Relaxed structures: R-3m Bi4Te3(10-14) on Fm-3m PbSe(111)

1 cell of Bi4Te3(10-14) on 4 of PbSe(111), with [1-210] along [1-10]; the film is strained by −0.5% and −2.4% in the plane and +0.6% along its normal. The learned potential PET-MAD placed the film on the substrate, for up to three pairs of terminations. DFT then relaxed up to 6 Å on each side of the interface, with the rest of the substrate held and the rest of the film rigid, and the same atoms of each slab alone.

The interface (28 Bi, 28 Pb, 28 Se and 21 Te atoms), relaxed in r2SCAN+rVV10:
105
Lattice="-2.1726 3.763 0 -13.0356 -7.5261 0 0 0 64" pbc="T T F"
Pb -10.967 -1.316 6.683
Pb -4.45 2.447 6.683
Se -8.78 -2.56 8.059
Se -2.262 1.203 8.059
Se -10.799 -6.227 8.177
Se -4.281 -2.464 8.177
Pb -10.921 -3.79 9.857
Pb -4.404 -0.027 9.857
Pb -8.701 -0.012 9.995
Pb -2.183 3.751 9.995
Se -13.087 -5.048 11.683
Se -6.569 -1.284 11.683
Se -8.637 -4.984 11.751
Se -2.119 -1.221 11.751
Pb -10.863 -6.272 13.493
Pb -8.69 -2.509 13.493
Pb -4.345 -2.509 13.493
Pb -2.173 1.254 13.493
Se -10.863 -3.763 15.267
Se -6.518 -3.763 15.267
Se -4.345 0 15.267
Se 0 0 15.267
Pb -13.036 -5.017 17.041
Pb -8.69 -5.017 17.041
Pb -6.518 -1.254 17.041
Pb -2.173 -1.254 17.041
Se -10.863 -6.272 18.815
Se -8.69 -2.509 18.815
Se -4.345 -2.509 18.815
Se -2.173 1.254 18.815
Pb -10.863 -3.763 20.589
Pb -6.518 -3.763 20.589
Pb -4.345 0 20.589
Pb 0 0 20.589
Se -13.036 -5.017 22.363
Se -8.69 -5.017 22.363
Se -6.518 -1.254 22.363
Se -2.173 -1.254 22.363
Pb -10.863 -6.272 24.137
Pb -8.69 -2.509 24.137
Pb -4.345 -2.509 24.137
Pb -2.173 1.254 24.137
Se -10.939 -3.807 25.859
Se -6.454 -3.726 25.934
Se -4.359 -0.008 25.921
Se -0.037 -0.021 25.939
Pb -13.078 -5.041 27.576
Pb -8.631 -4.983 27.622
Pb -6.433 -1.207 27.653
Pb -2.137 -1.234 27.895
Se -8.708 -2.52 29.277
Se -10.863 -6.271 29.361
Se -2.21 1.233 29.574
Se -4.348 -2.51 29.707
Pb -10.786 -3.716 30.63
Pb -4.22 0.071 31.084
Bi -7.297 -1.722 32.387
Te -10.137 -0.851 32.782
Bi -2.221 1.197 33.751
Bi -11.153 -3.958 33.899
Te -14.069 -3.132 34.069
Te -4.707 2.27 35.005
Bi -6.266 -1.128 35.271
Bi -9.01 -0.203 36.182
Te -10.369 -3.501 36.711
Bi -13.31 -2.696 37.228
Te -1.088 1.856 37.694
Bi -4.158 2.568 38.187
Te -4.863 -0.323 38.845
Bi -8.384 0.163 39.139
Bi -9.032 -2.721 39.822
Te -12.549 -2.239 40.113
Bi -13.246 -5.136 40.767
Te -3.298 3.099 41.305
Bi -4.202 0.034 41.838
Te -7.08 0.906 42.496
Bi -8.428 -2.371 42.79
Bi -11.248 -1.492 43.472
Te -12.593 -4.773 43.764
Bi -0.255 -0.144 44.417
Te -3.342 0.565 44.956
Bi -6.419 1.263 45.488
Te -7.124 -1.628 46.147
Bi -10.645 -1.142 46.441
Bi -11.292 -4.026 47.123
Te -14.809 -3.544 47.415
Bi -2.472 1.085 48.068
Te -5.558 1.794 48.606
Bi -6.463 -1.271 49.139
Te -9.34 -0.399 49.798
Bi -10.689 -3.676 50.092
Bi -13.509 -2.797 50.774
Te -1.818 1.448 51.065
Bi -2.516 -1.449 51.719
Te -5.648 -0.761 52.291
Bi -8.75 -0.047 52.817
Te -9.521 -2.998 53.355
Bi -12.955 -2.477 53.714
Bi -13.594 -5.354 54.472
Te -4.226 2.572 54.777
Bi -4.929 -0.343 55.26
Te -8.14 0.305 55.972
Bi -8.948 -2.676 56.22
Bi -12.688 -4.828 57.294
Te -11.959 -1.899 57.328

The strained slab of R-3m Bi4Te3(10-14) alone (28 Bi and 21 Te atoms), relaxed in r2SCAN+rVV10:
49
Lattice="-2.1726 3.763 0 -13.0356 -7.5261 0 0 0 38.4" pbc="T T F"
Bi -7.089 -1.647 6.825
Te -10.092 -0.847 6.945
Bi -10.839 -3.8 7.868
Te -13.941 -3.056 8.166
Bi -1.827 1.409 8.96
Te -4.749 2.243 9.364
Bi -6.263 -1.141 9.666
Bi -9.077 -0.253 10.41
Te -10.342 -3.498 10.741
Bi -13.27 -2.677 11.28
Te -1.186 1.796 11.85
Bi -4.32 2.473 12.427
Te -5.025 -0.418 13.086
Bi -8.547 0.068 13.38
Bi -9.194 -2.816 14.062
Te -12.711 -2.334 14.354
Bi -13.409 -5.231 15.007
Te -3.46 3.003 15.545
Bi -4.364 -0.061 16.078
Te -7.242 0.81 16.736
Bi -8.591 -2.466 17.03
Bi -11.411 -1.587 17.713
Te -12.755 -4.868 18.004
Bi -0.417 -0.239 18.658
Te -3.504 0.469 19.196
Bi -6.581 1.168 19.729
Te -7.286 -1.724 20.387
Bi -10.807 -1.237 20.681
Bi -11.455 -4.121 21.363
Te -14.972 -3.639 21.655
Bi -2.634 0.99 22.309
Te -5.721 1.698 22.847
Bi -6.625 -1.366 23.38
Te -9.503 -0.495 24.038
Bi -10.852 -3.772 24.332
Bi -13.671 -2.892 25.014
Te -1.98 1.353 25.306
Bi -2.678 -1.545 25.959
Te -5.811 -0.856 26.531
Bi -8.912 -0.142 27.057
Te -9.683 -3.094 27.595
Bi -13.117 -2.572 27.954
Bi -13.757 -5.449 28.713
Te -4.388 2.477 29.017
Bi -5.091 -0.438 29.5
Te -8.303 0.21 30.212
Bi -9.11 -2.772 30.461
Bi -12.85 -4.924 31.535
Te -12.122 -1.994 31.569
